Relaxed structures: C2/m Nb2Se(100) on P63/mmc BaAgSb(10-12)

4 cells of Nb2Se(100) on 2 of BaAgSb(10-12), with [011] along [1-210]; the film is strained by −1.8% and −3.7% in the plane and +2.5% along its normal. The learned potential PET-MAD placed the film on the substrate, for up to three pairs of terminations. DFT then relaxed up to 6 Å on each side of the interface, with the rest of the substrate held and the rest of the film rigid, and the same atoms of each slab alone.

The interface (32 Ag, 32 Ba, 64 Nb, 32 Sb and 32 Se atoms), relaxed in r2SCAN+rVV10:
192
Lattice="-9.6881 0 0 -4.8441 -12.4575 0 0 0 50.4" pbc="T T F"
Sb -9.682 -4.711 6.643
Sb -4.838 -4.711 6.643
Ag -12.109 -10.87 6.892
Ag -7.264 -10.87 6.892
Ba -12.108 -7.176 6.95
Ba -7.264 -7.176 6.95
Ba -9.686 -1.226 7.131
Ba -4.842 -1.226 7.131
Sb -9.686 -9.969 7.476
Sb -4.842 -9.969 7.476
Ag -7.26 -3.751 7.598
Ag -2.416 -3.751 7.598
Ag -9.685 -8.059 9.573
Ag -4.841 -8.059 9.573
Sb -7.264 -1.766 9.609
Sb -2.42 -1.766 9.609
Ba -9.688 -4.482 10.146
Ba -4.843 -4.482 10.146
Ba -12.111 -10.683 10.224
Ba -7.267 -10.683 10.224
Sb -12.109 -7.16 10.66
Sb -7.265 -7.16 10.66
Ag -9.684 -0.879 10.685
Ag -4.84 -0.879 10.685
Sb -9.688 -11.484 12.741
Sb -4.844 -11.484 12.741
Ag -7.266 -5.255 12.741
Ag -2.422 -5.255 12.741
Ba -9.688 -7.898 13.258
Ba -4.844 -7.898 13.258
Ba -7.266 -1.67 13.258
Ba -2.422 -1.67 13.258
Ag -12.11 -10.542 13.775
Ag -7.266 -10.542 13.775
Sb -9.688 -4.313 13.775
Sb -4.844 -4.313 13.775
Sb -12.11 -8.658 15.842
Sb -7.266 -8.658 15.842
Ag -9.688 -2.429 15.842
Ag -4.844 -2.429 15.842
Ba -9.688 -11.302 16.359
Ba -4.844 -11.302 16.359
Ba -7.266 -5.073 16.359
Ba -2.422 -5.073 16.359
Ag -9.688 -7.716 16.876
Ag -4.844 -7.716 16.876
Sb -7.266 -1.488 16.876
Sb -2.422 -1.488 16.876
Ag -12.11 -12.062 18.943
Ag -7.266 -12.062 18.943
Sb -9.688 -5.833 18.943
Sb -4.844 -5.833 18.943
Ba -12.11 -8.476 19.46
Ba -7.266 -8.476 19.46
Ba -9.688 -2.248 19.46
Ba -4.844 -2.248 19.46
Sb -9.688 -11.12 19.977
Sb -4.844 -11.12 19.977
Ag -7.266 -4.891 19.977
Ag -2.422 -4.891 19.977
Ag -9.688 -9.236 22.044
Ag -4.844 -9.236 22.044
Sb -7.266 -3.007 22.044
Sb -2.422 -3.007 22.044
Ba -12.11 -11.88 22.561
Ba -7.266 -11.88 22.561
Ba -9.688 -5.651 22.561
Ba -4.844 -5.651 22.561
Sb -12.11 -8.294 23.078
Sb -7.266 -8.294 23.078
Ag -9.688 -2.066 23.078
Ag -4.844 -2.066 23.078
Ag -7.277 -6.443 25.142
Sb -9.682 -0.182 25.147
Sb -4.866 -0.159 25.12
Ag -12.114 -6.434 25.16
Ba -2.424 -2.861 25.605
Ba -9.68 -9.064 25.657
Ba -4.837 -9.077 25.681
Ba -7.279 -2.847 25.66
Ag -12.132 -11.715 26.224
Ag -7.269 -11.743 26.198
Sb -9.69 -5.481 26.185
Sb -4.864 -5.503 26.179
Sb -12.036 -9.794 28.268
Sb -7.288 -9.795 28.262
Ag -4.882 -3.656 28.285
Ag -9.739 -3.701 28.388
Ba -7.312 -6.298 28.657
Ba -4.851 -0.058 28.677
Ba -2.465 -6.186 28.753
Ba -0.147 -0.077 28.78
Sb -2.504 -2.541 29
Ag -4.822 -9.13 29.194
Sb -7.273 -2.659 29.289
Ag -9.649 -8.973 29.367
Nb -11.113 -10.256 31.492
Nb -8.662 -4.046 31.529
Se -13.581 -11.134 31.614
Se -12.4 -7.968 31.61
Se -11.141 -4.87 31.631
Nb -7.426 -0.926 31.631
Nb -9.858 -7.127 31.665
Se -9.945 -1.775 31.657
Nb -8.443 -9.463 31.889
Nb -6.01 -3.239 31.885
Nb -7.285 -6.331 32.071
Nb -4.863 -0.089 32.066
Se -7.241 -11.699 32.464
Se -6.023 -8.581 32.458
Se -4.821 -5.471 32.464
Se -3.613 -2.346 32.496
Nb -3.833 -9.37 33.621
Nb -2.629 -6.242 33.649
Nb -1.414 -3.135 33.639
Nb -0.187 -0.015 33.648
Nb -10.782 -8.601 33.934
Nb -11.996 -11.703 33.99
Nb -9.577 -5.491 33.998
Nb -8.357 -2.378 33.96
Nb -9.336 -10.898 34.23
Nb -8.128 -7.794 34.248
Nb -6.907 -4.67 34.233
Nb -5.706 -1.558 34.251
Nb -6.587 -10.139 34.56
Nb -5.378 -7.024 34.574
Nb -4.158 -3.901 34.573
Nb -2.953 -0.787 34.589
Se -4.392 -10.932 35.686
Se -3.176 -7.828 35.664
Se -1.97 -4.707 35.692
Se -0.753 -1.598 35.674
Nb -10.17 -12.346 36.486
Nb -11.734 -10.061 36.466
Nb -8.959 -9.232 36.486
Nb -10.523 -6.947 36.466
Nb -7.748 -6.117 36.486
Nb -9.312 -3.833 36.466
Nb -6.537 -3.003 36.486
Nb -8.101 -0.718 36.466
Se -7.703 -11.499 36.632
Se -6.492 -8.385 36.632
Se -5.281 -5.271 36.632
Se -4.07 -2.156 36.632
Se -13.293 -9.473 38.744
Se -12.082 -6.358 38.744
Se -10.871 -3.244 38.744
Se -9.66 -0.13 38.744
Nb -12.037 -11.738 38.892
Nb -9.265 -10.91 38.91
Nb -10.826 -8.624 38.892
Nb -8.054 -7.795 38.91
Nb -9.615 -5.51 38.892
Nb -6.843 -4.681 38.91
Nb -8.404 -2.395 38.892
Nb -5.632 -1.567 38.91
Se -6.925 -10.029 39.719
Se -5.714 -6.914 39.719
Se -4.503 -3.8 39.719
Se -3.292 -0.686 39.719
Nb -4.727 -10.83 40.783
Nb -3.516 -7.715 40.783
Nb -2.304 -4.601 40.783
Nb -1.093 -1.487 40.783
Nb -11.67 -10.067 41.091
Nb -10.459 -6.952 41.091
Nb -9.248 -3.838 41.091
Nb -8.037 -0.724 41.091
Nb -10.172 -12.382 41.401
Nb -8.961 -9.267 41.401
Nb -7.75 -6.153 41.401
Nb -6.539 -3.039 41.401
Nb -7.463 -11.613 41.765
Nb -6.252 -8.499 41.765
Nb -5.041 -5.385 41.765
Nb -3.83 -2.27 41.765
Se -5.272 -12.397 42.91
Se -4.061 -9.282 42.91
Se -2.85 -6.168 42.91
Se -1.639 -3.053 42.91
Nb -12.538 -11.523 43.325
Nb -11.327 -8.409 43.325
Nb -10.116 -5.295 43.325
Nb -8.905 -2.18 43.325
Nb -9.898 -10.707 43.677
Nb -8.687 -7.593 43.677
Nb -7.476 -4.479 43.677
Nb -6.265 -1.364 43.677
Se -7.407 -9.862 43.798
Se -6.195 -6.748 43.798
Se -4.984 -3.633 43.798
Se -3.773 -0.519 43.798

The strained slab of C2/m Nb2Se(100) alone (64 Nb and 32 Se atoms), relaxed in r2SCAN+rVV10:
96
Lattice="-9.6881 0 0 -4.8441 -12.4575 0 0 0 25.6" pbc="T T F"
Se -13.593 -11.115 6.702
Se -12.382 -8.001 6.702
Se -11.171 -4.886 6.702
Se -9.96 -1.772 6.702
Nb -11.104 -10.266 6.814
Nb -9.893 -7.152 6.814
Nb -8.682 -4.037 6.814
Nb -7.471 -0.923 6.814
Nb -8.507 -9.447 7.128
Nb -7.296 -6.333 7.128
Nb -6.085 -3.219 7.127
Nb -4.874 -0.104 7.128
Se -7.267 -11.694 7.57
Se -6.056 -8.58 7.57
Se -4.845 -5.465 7.57
Se -3.634 -2.351 7.57
Nb -3.872 -9.36 8.74
Nb -2.661 -6.246 8.74
Nb -1.45 -3.131 8.74
Nb -0.239 -0.017 8.74
Nb -12.025 -11.713 9.084
Nb -10.814 -8.599 9.084
Nb -9.603 -5.484 9.084
Nb -8.392 -2.37 9.084
Nb -9.352 -10.904 9.363
Nb -8.141 -7.79 9.363
Nb -6.93 -4.675 9.363
Nb -5.719 -1.561 9.363
Nb -6.593 -10.139 9.678
Nb -5.382 -7.025 9.678
Nb -4.171 -3.91 9.678
Nb -2.96 -0.796 9.678
Se -4.403 -10.942 10.78
Se -3.192 -7.827 10.78
Se -1.981 -4.713 10.78
Se -0.77 -1.599 10.78
Nb -10.182 -12.351 11.598
Nb -11.746 -10.066 11.578
Nb -8.971 -9.236 11.598
Nb -10.535 -6.952 11.578
Nb -7.76 -6.122 11.598
Nb -9.324 -3.837 11.578
Nb -6.549 -3.008 11.598
Nb -8.113 -0.723 11.578
Se -7.715 -11.504 11.744
Se -6.504 -8.39 11.744
Se -5.293 -5.275 11.744
Se -4.082 -2.161 11.744
Se -13.304 -9.477 13.857
Se -12.093 -6.363 13.857
Se -10.882 -3.248 13.857
Se -9.671 -0.134 13.857
Nb -12.049 -11.743 14.004
Nb -9.277 -10.914 14.023
Nb -10.838 -8.629 14.004
Nb -8.066 -7.8 14.023
Nb -9.627 -5.514 14.004
Nb -6.855 -4.686 14.023
Nb -8.416 -2.4 14.004
Nb -5.644 -1.571 14.023
Se -6.936 -10.033 14.831
Se -5.725 -6.919 14.831
Se -4.514 -3.805 14.831
Se -3.303 -0.69 14.831
Nb -4.738 -10.834 15.895
Nb -3.527 -7.72 15.895
Nb -2.316 -4.606 15.895
Nb -1.105 -1.491 15.895
Nb -11.682 -10.071 16.203
Nb -10.471 -6.957 16.203
Nb -9.26 -3.843 16.203
Nb -8.049 -0.728 16.203
Nb -10.184 -12.386 16.513
Nb -8.973 -9.272 16.513
Nb -7.762 -6.158 16.513
Nb -6.551 -3.043 16.513
Nb -7.475 -11.618 16.878
Nb -6.264 -8.504 16.878
Nb -5.053 -5.389 16.878
Nb -3.842 -2.275 16.878
Se -5.284 -12.401 18.022
Se -4.073 -9.287 18.022
Se -2.862 -6.172 18.022
Se -1.651 -3.058 18.022
Nb -12.55 -11.528 18.437
Nb -11.338 -8.414 18.437
Nb -10.127 -5.299 18.437
Nb -8.916 -2.185 18.437
Nb -9.91 -10.712 18.789
Nb -8.699 -7.598 18.789
Nb -7.488 -4.483 18.789
Nb -6.277 -1.369 18.789
Se -7.418 -9.867 18.911
Se -6.207 -6.752 18.911
Se -4.996 -3.638 18.911
Se -3.785 -0.524 18.911
